Trigonal Sr2NaO2Br from first principles

Sr2NaO2Br was built from Sr2AgO2Br (R-3m; itself a constructed crystal) by replacing Ag by Na.

How was it computed?
r2SCAN: meta-GGA DFT (our DFT code), gave the structure
HSE06: hybrid DFT (our DFT code), at the r2SCAN geometry
PBEsol: plane-wave DFT (our DFT code), relaxed for itself

Computing times, on virtual CPUs of a shared AMD EPYC server
Method | k-points | One run
r2SCAN (our DFT code) | 7×7×7 | 34 s on 1 CPU
PBEsol (our DFT code) | 7×7×7 | 20 s on 1 CPU
r2SCAN+D4 (our DFT code) | 7×7×7 | 53 s on 1 CPU
M08-HX (VASP) | 4×4×4 | not given
HSE06 (our DFT code) | 4×4×4 | 37 s on 1 CPU
One run is the wall time to compute the 6-atom cell from scratch, at fixed geometry with those k-points, plus any analysis of its bands, orbitals and charges, which differs between methods.

The formation energy's elemental references include the Br2 molecule.

Where are the atoms?
{"space_group": "R-3m (No. 166, hexagonal axes)", "abc_angstrom": [3.927, 3.927, 31.939], "angles": [90, 90, 120], "sites": [["O", "6c", 0, 0, 0.0675], ["Br", "3b", 0, 0, 0.5], ["Sr", "6c", 0, 0, 0.2394], ["Na", "3a", 0, 0, 0]]}

Sr has 3 Br at 3.25 and 3 O at 2.42 Å.

What does the calculation predict?
Property | Method and value
Band gap (eV) | r2SCAN gives 2.50, HSE06 gives 3.39, PBEsol gives 2.12
Formation energy (eV/atom) | r2SCAN gives −2.392, PBEsol gives −2.227
Volume per atom (Å³) | r2SCAN gives 23.69, PBEsol gives 23.10
Harmonic-mean electron mass (m_e) | r2SCAN gives 0.600, PBEsol gives 0.520
Mean electronic permittivity | r2SCAN gives 3.13, PBEsol gives 3.45

In r2SCAN the gap is indirect; the valence edge is mainly O p; the conduction edge is mainly Na s and Sr s. M08-HX typically makes a semiconductor's gap 2.1 eV too wide. The hybrid M08-HX in the program VASP disagrees on the band gap, giving 5.20 eV.

What is known of its stability?
At 0 K, r2SCAN finds no imaginary vibration at the zone centre, though PBEsol finds almost no stiffness against one strain.